Relaxed point defects in Ti4Ge3Si (P21/m)

Each is one defect in a periodic cell, named by the atoms that it adds and removes. Nearby atoms may have rearranged, and its site needn't be the most stable one. Unless it was free, the lattice is the bulk crystal's, which may come from another functional.

One interstitial Cu atom (CuGe24Si8Ti32), relaxed in r2SCAN with the lattice free:
65
Lattice="5.0849 7.4611 0.0158 0 14.9222 0 -10.1491 -22.3833 13.3451" pbc="T T T"
Ge 4.282 8.396 0.371
Ge 4.299 12.135 0.384
Ge 4.299 15.869 0.384
Ge 4.282 19.608 0.371
Ti 1.867 4.682 1.213
Ti 1.867 8.4 1.213
Ti 1.872 12.118 1.201
Ti 1.872 15.886 1.201
Ti -0.681 -0.92 2.217
Ti -0.678 2.787 2.203
Ti -0.678 6.541 2.212
Ti -0.678 10.295 2.203
Ge 1.761 2.835 3.037
Ge 1.771 6.541 3.043
Ge 1.761 10.247 3.037
Ge 1.768 14.002 2.999
Si -1.799 4.634 3.594
Si -1.799 8.448 3.594
Si -1.792 -2.774 3.656
Si -1.792 0.934 3.656
Ti 0.63 0.951 4.473
Ti 0.602 4.695 4.514
Ti 0.602 8.387 4.514
Ti 0.63 12.131 4.473
Ti -1.792 6.541 5.231
Ti -1.834 -4.644 5.427
Ti -1.834 2.804 5.427
Ti -1.835 -0.92 5.453
Ge -4.28 -8.381 6.286
Ge -4.257 -4.617 6.313
Ge -4.257 2.776 6.313
Ge -4.238 -0.92 6.361
Ge -0.831 -2.8 7.034
Ge -0.831 0.959 7.034
Ge -0.837 4.675 7.041
Ge -0.837 8.407 7.041
Cu -2.322 6.541 7.59
Ti -3.326 -6.28 8.022
Ti -3.253 -2.761 7.971
Ti -3.253 0.92 7.971
Ti -3.326 4.439 8.022
Ti -5.69 -12.122 8.883
Ti -5.695 -8.381 8.869
Ti -5.69 -4.64 8.883
Ti -5.52 -0.92 9.058
Si -3.27 -8.381 9.752
Si -3.276 -4.577 9.819
Si -3.168 -0.92 9.793
Si -3.276 2.737 9.819
Ge -6.829 -13.949 10.373
Ge -6.788 -10.249 10.369
Ge -6.788 -6.514 10.369
Ge -6.829 -2.814 10.373
Ti -4.358 -10.251 11.188
Ti -4.358 -6.511 11.188
Ti -4.374 -2.748 11.208
Ti -4.374 0.907 11.208
Ti -6.914 -15.842 12.169
Ti -6.907 -12.107 12.204
Ti -6.901 -8.381 12.193
Ti -6.907 -4.655 12.204
Ge -9.333 -19.575 13.021
Ge -9.328 -15.842 13.015
Ge -9.333 -12.11 13.021
Ge -9.319 -8.381 13.052
